Relaxed structures: P4/nmm PbBrF(001) on P42/ncm AuI(001)

1 cell of PbBrF(001) on 1 of AuI(001), with [010] along [100]; the film is strained by +2.5% and +2.5% in the plane and −3.7% along its normal. The learned potential PET-MAD placed the film on the substrate, for up to three pairs of terminations. DFT then relaxed up to 6 Å on each side of the interface, with the rest of the substrate held and the rest of the film rigid, and the same atoms of each slab alone.

The interface (6 Au, 6 Br, 6 F, 6 I and 6 Pb atoms), relaxed in r2SCAN+rVV10:
30
Lattice="4.2777 0 0 0 4.2777 0 0 0 56" pbc="T T F"
I 0 2.143 7.575
Au 1.066 1.072 9.739
Au 3.212 3.21 9.741
I 2.139 0 11.9
I 0 2.139 14.608
Au 3.208 1.069 16.754
Au 1.069 3.208 16.754
I 2.139 0 18.9
I 0.029 2.15 21.627
Au 1.109 1.11 23.785
Au 3.268 3.228 23.786
I 2.216 0.058 25.919
Br 0.067 2.154 28.656
Pb 2.139 4.176 29.85
F 2.182 2.134 31.24
F 0.059 4.247 31.238
Pb 0.036 2.095 32.633
Br 2.19 4.258 33.767
Br 0.051 2.12 35.965
Pb 2.189 4.258 37.103
F 2.19 2.119 38.504
F 0.05 4.258 38.503
Pb 0.05 2.119 39.9
Br 2.19 4.258 41.037
Br 0.051 2.12 43.234
Pb 2.184 4.256 44.378
F 2.199 2.119 45.778
F 0.05 4.27 45.776
Pb 0.028 2.105 47.183
Br 2.208 0.002 48.398

The strained slab of P4/nmm PbBrF(001) alone (6 Br, 6 F and 6 Pb atoms), relaxed in r2SCAN+rVV10:
18
Lattice="4.2777 0 0 0 4.2777 0 0 0 33.6" pbc="T T F"
Br 0.089 2.168 6.93
Pb 2.127 4.173 8.14
F 2.187 2.139 9.536
F 0.068 4.251 9.536
Pb 0.038 2.098 10.931
Br 2.195 4.261 12.079
Br 0.056 2.123 14.276
Pb 2.194 4.261 15.415
F 2.195 2.122 16.815
F 0.055 4.261 16.815
Pb 0.055 2.122 18.212
Br 2.195 4.261 19.348
Br 0.056 2.123 21.546
Pb 2.189 4.259 22.689
F 2.204 2.122 24.089
F 0.055 4.274 24.087
Pb 0.033 2.108 25.494
Br 2.213 0.005 26.709
